Relaxed structures from a DFT study of the recoil ejection of GeH from the surface of Ge(110), with one H on each top Ge atom

They can include metastable forms, forms that only their symmetry keeps from distorting, and reference structures, such as a clean host or a free molecule. Many lattices were held, and may come from another functional. Learned potentials proposed many of the starting structures, and made any amorphous part.

A slab (60 Ge and 24 H atoms), relaxed in r2SCAN with the first 24 atoms held:
84
Lattice="11.9997 0 0 0 11.3135 0 0 0 24.4" pbc="T T F"
H 2 0.518 2
H 6 0.518 2
H 10 0.518 2
H 0 3.724 2
H 4 3.724 2
H 8 3.724 2
H 2 6.175 2
H 6 6.175 2
H 10 6.175 2
H 0 9.381 2
H 4 9.381 2
H 8 9.381 2
Ge 2 1.414 3.253
Ge 6 1.414 3.253
Ge 10 1.414 3.253
Ge 0 2.828 3.253
Ge 4 2.828 3.253
Ge 8 2.828 3.253
Ge 2 7.071 3.253
Ge 6 7.071 3.253
Ge 10 7.071 3.253
Ge 0 8.485 3.253
Ge 4 8.485 3.253
Ge 8 8.485 3.253
Ge 9.999 0 5.234
Ge 0 4.244 5.234
Ge 4 4.244 5.234
Ge 8 4.244 5.234
Ge 2.001 5.655 5.233
Ge 6 5.655 5.234
Ge 10 5.655 5.234
Ge -0.001 9.901 5.234
Ge 4 9.9 5.234
Ge 8 9.901 5.234
Ge 2 11.312 5.234
Ge 6 11.312 5.234
Ge 2 1.415 7.224
Ge 6.001 1.415 7.224
Ge 10 1.415 7.225
Ge 0 2.828 7.225
Ge 4 2.828 7.225
Ge 8.001 2.828 7.225
Ge 2 7.07 7.224
Ge 5.999 7.07 7.224
Ge 9.999 7.071 7.225
Ge 0 8.484 7.223
Ge 3.999 8.484 7.224
Ge 7.998 8.485 7.225
Ge 2 -0.001 9.216
Ge 6 0 9.216
Ge 10 0.001 9.217
Ge 0 4.244 9.218
Ge 4 4.242 9.22
Ge 8 4.242 9.219
Ge 2 5.657 9.218
Ge 6 5.656 9.218
Ge 10 5.657 9.219
Ge -0.001 9.899 9.215
Ge 4.001 9.9 9.217
Ge 8 9.9 9.218
Ge 1.999 1.425 11.197
Ge 6 1.425 11.198
Ge 10.001 1.427 11.199
Ge 0 2.816 11.197
Ge 3.999 2.813 11.199
Ge 8 2.814 11.199
Ge 2.001 7.087 11.196
Ge 5.999 7.085 11.197
Ge 10.001 7.086 11.199
Ge 0.001 8.475 11.197
Ge 4.001 8.474 11.197
Ge 7.999 8.473 11.199
H 1.997 0.523 12.455
H 6.001 0.521 12.455
H 10.003 0.527 12.458
H 0.002 3.716 12.457
H 3.998 3.713 12.458
H 7.998 3.714 12.458
H 2.002 6.187 12.456
H 5.999 6.184 12.456
H 10.002 6.185 12.458
H 0.002 9.38 12.452
H 4 9.375 12.455
H 7.997 9.375 12.457
